Relaxed structures from a DFT study of the aqueous equilibrium [Ir(NH3)4(H2O)2]³⁺ + NH3 ⇌ [Ir(NH3)5(H2O)]³⁺ + H2O

They can include metastable forms and fragments. Learned potentials proposed many of the starting structures.

A dissolved species (17 H, 1 Ir, 5 N and 1 O atoms, charge +3, singlet), relaxed in B3LYP-D4 in a continuum of water:
24
pbc="F F F"
Ir -0.038 0.07 0.016
N -1.374 0.189 -1.602
H -0.928 0.034 -2.512
H -1.819 1.112 -1.653
H -2.138 -0.494 -1.543
N 1.293 -0.018 1.642
H 2.224 -0.36 1.379
H 1.439 0.905 2.066
H 0.97 -0.632 2.398
N 1.555 0.658 -1.228
H 1.41 0.409 -2.213
H 1.705 1.673 -1.21
H 2.448 0.233 -0.957
N -1.635 -0.494 1.259
H -1.336 -0.967 2.12
H -2.187 0.318 1.555
H -2.292 -1.135 0.8
N 0.367 -1.903 -0.436
H 0.399 -2.072 -1.448
H 1.272 -2.219 -0.067
H -0.335 -2.552 -0.062
O -0.529 2.092 0.458
H -0.133 2.764 -0.125
H -0.339 2.388 1.366

A dissolved species (17 H, 1 Ir, 5 N and 1 O atoms, charge +3, singlet), relaxed in B3LYP-D4 in a continuum of water:
24
pbc="F F F"
Ir 0.056 0.025 -0.052
N -0.214 1.68 1.221
H -1.195 1.967 1.306
H 0.298 2.506 0.891
H 0.114 1.506 2.178
N 1.76 -0.556 1.034
H 2.616 -0.162 0.628
H 1.742 -0.253 2.014
H 1.895 -1.572 1.056
N 0.349 -1.616 -1.331
H 1.07 -1.418 -2.033
H 0.658 -2.459 -0.834
H -0.492 -1.888 -1.851
N -1.144 -1.1 1.195
H -0.865 -1.013 2.18
H -1.116 -2.103 0.98
H -2.132 -0.827 1.156
N -1.632 0.622 -1.156
H -1.4 1.337 -1.855
H -2.368 1.028 -0.568
H -2.074 -0.148 -1.67
O 1.353 1.125 -1.332
H 1.736 1.939 -0.96
H 0.984 1.379 -2.196

A dissolved species (17 H, 1 Ir, 5 N and 1 O atoms, charge +3, singlet), relaxed in B3LYP-D4 in a continuum of water:
24
pbc="F F F"
Ir -0.069 -0.007 -0.044
N -0.834 1.38 1.342
H -1.838 1.249 1.51
H -0.72 2.356 1.049
H -0.383 1.308 2.262
N 1.856 0.506 0.499
H 2.489 -0.302 0.49
H 2.276 1.203 -0.127
H 1.914 0.901 1.444
N 0.679 -1.403 -1.428
H -0.075 -1.869 -1.944
H 1.229 -2.15 -0.989
H 1.292 -0.981 -2.134
N -0.093 -1.483 1.455
H 0.04 -1.099 2.397
H 0.636 -2.194 1.334
H -0.986 -1.987 1.475
N -0.083 1.456 -1.55
H 0.668 1.335 -2.239
H 0.014 2.412 -1.192
H -0.963 1.433 -2.078
O -2.031 -0.532 -0.679
H -2.254 -1.476 -0.598
H -2.766 -0.054 -0.254

A dissolved species with 12 outer waters (41 H, 1 Ir, 5 N and 13 O atoms, charge +3, singlet), relaxed in B3LYP-D4 in a continuum of water:
60
pbc="F F F"
Ir -0.323 -0.069 -0.439
N -1.077 1.164 1.092
H -2.105 1.172 1.084
H -0.762 2.134 1.011
H -0.795 0.841 2.023
N 1.609 0.262 0.242
H 2.103 -0.615 0.433
H 2.184 0.768 -0.44
H 1.645 0.83 1.101
N 0.386 -1.274 -2.009
H -0.32 -1.376 -2.743
H 0.633 -2.223 -1.722
H 1.223 -0.868 -2.453
N -0.468 -1.723 0.847
H -0.547 -1.447 1.834
H 0.352 -2.342 0.769
H -1.289 -2.294 0.63
N -0.223 1.591 -1.726
H 0.406 1.449 -2.521
H 0.115 2.431 -1.235
H -1.143 1.81 -2.117
O -2.269 -0.428 -1.176
H -2.407 -1.409 -1.324
H -2.979 -0.118 -0.548
O -0.012 2.031 4.399
H -0.815 2.567 4.321
H -0.306 1.105 4.239
O 2.86 0.041 -2.925
H 2.951 0.944 -2.535
H 3.286 0.078 -3.794
O 1.915 -3.38 0.202
H 2.435 -3.99 0.745
H 2.576 -2.848 -0.311
O 1.737 2.355 2.341
H 2.585 2.612 2.733
H 1.099 2.297 3.098
O -0.638 -0.606 3.718
H -1.498 -0.893 4.063
H 0.009 -1.159 4.186
O -5.752 2.343 -0.543
H -5.546 3.268 -0.33
H -5.738 2.309 -1.513
O 3.754 -1.925 -1.201
H 4.396 -1.507 -0.608
H 3.463 -1.205 -1.811
O -2.447 -3.036 -1.638
H -1.629 -3.549 -1.417
H -3.169 -3.5 -1.189
O -0.224 -4.545 -1.089
H 0.587 -4.181 -0.658
H 0.094 -5.009 -1.878
O 3.091 2.462 -1.668
H 2.439 2.919 -1.081
H 3.954 2.604 -1.253
O 1.183 3.578 -0.029
H 1.172 4.543 0.055
H 1.352 3.227 0.881
O -3.98 0.592 0.58
H -4.498 -0.03 1.113
H -4.635 1.221 0.184
